Relaxed crystal structures

Ti27BN27 (R3m), no spin, relaxed in r2SCAN:
{"group": "R3m", "cell": {"a": 9.078, "c": 22.043}, "sites": [["B", "3a", 0, 0, 0.0005], ["N", "3a", 0, 0, 0.064], ["N", "3a", 0, 0, 0.3328], ["N", "3a", 0, 0, 0.6671], ["N", "9b", -0.1257, 0.1257, 0.1148], ["N", "9b", 0.1112, -0.1112, 0.8891], ["N", "9b", 0.1089, -0.1089, 0.22], ["N", "9b", -0.1111, 0.1111, 0.7777], ["N", "9b", 0.2244, -0.2244, 0.1116], ["N", "9b", -0.2237, 0.2237, 0.889], ["N", "18c", 0.3366, 0.3371, -0.0006], ["Ti", "3a", 0, 0, 0.154], ["Ti", "3a", 0, 0, 0.4993], ["Ti", "3a", 0, 0, 0.8331], ["Ti", "9b", -0.1089, 0.1089, 0.2757], ["Ti", "9b", 0.1222, -0.1222, 0.054], ["Ti", "9b", 0.1113, -0.1113, 0.389], ["Ti", "9b", -0.1121, 0.1121, 0.9431], ["Ti", "9b", 0.223, -0.223, 0.278], ["Ti", "9b", -0.2229, 0.2229, 0.0559], ["Ti", "18c", 0.336, 0.3349, 0.1681]]}
